Relaxed point defects in FePt2 (I4/mmm)

Each is one defect in a periodic cell, named by the atoms that it adds and removes. Nearby atoms may have rearranged, and its site needn't be the most stable one. Unless it was free, the lattice is the bulk crystal's, which may come from another functional.

One Fe vacancy (Fe16Pt34, net moment 63.3 μB), relaxed in r2SCAN:
50
Lattice="-4.1184 6.8639 -5.7198 -6.8639 -4.1184 -5.7198 -6.8639 -4.1184 5.7198" pbc="T T T"
Pt -12.334 1.375 -9.684
Pt -9.612 1.394 -9.684
Pt -10.979 0.006 -7.551
Pt -8.243 2.749 -7.551
Pt -13.721 0.009 -7.514
Pt -8.246 0.007 -7.514
Fe -6.913 -1.406 -5.72
Fe -15.133 -1.324 -5.72
Fe -12.296 -1.342 -5.72
Fe -9.657 -1.344 -5.72
Fe -12.308 1.41 -5.72
Fe -9.647 1.419 -5.72
Fe -6.895 1.432 -5.72
Fe -6.893 4.07 -5.72
Pt -8.235 -2.766 -3.964
Pt -5.512 -2.748 -3.964
Pt -10.984 -2.757 -3.931
Pt -13.727 -2.734 -3.931
Pt -13.721 0.009 -3.925
Pt -10.979 0.006 -3.889
Pt -8.246 0.007 -3.925
Pt -5.503 0.001 -3.931
Pt -8.243 2.749 -3.889
Pt -5.479 2.744 -3.931
Pt -6.864 -4.118 -1.876
Pt -12.367 -4.117 -1.789
Pt -9.603 -4.122 -1.831
Pt -12.343 -1.374 -1.789
Pt -9.601 -1.38 -1.794
Pt -6.867 -1.379 -1.831
Pt -4.125 -1.382 -1.794
Pt -12.334 1.375 -1.756
Pt -9.612 1.394 -1.756
Pt -6.863 1.384 -1.789
Pt -4.12 1.361 -1.789
Fe -10.953 -5.443 0
Fe -10.951 -2.804 0
Fe -8.199 -2.792 0
Fe -5.538 -2.783 0
Fe -10.933 0.033 0
Fe -8.189 -0.029 0
Fe -5.55 -0.031 0
Fe -2.713 -0.049 0
Pt -9.603 -4.122 1.831
Pt -9.601 -1.38 1.794
Pt -6.867 -1.379 1.831
Pt -4.125 -1.382 1.794
Pt -6.864 -4.118 1.876
Pt -8.235 -2.766 3.964
Pt -5.512 -2.748 3.964
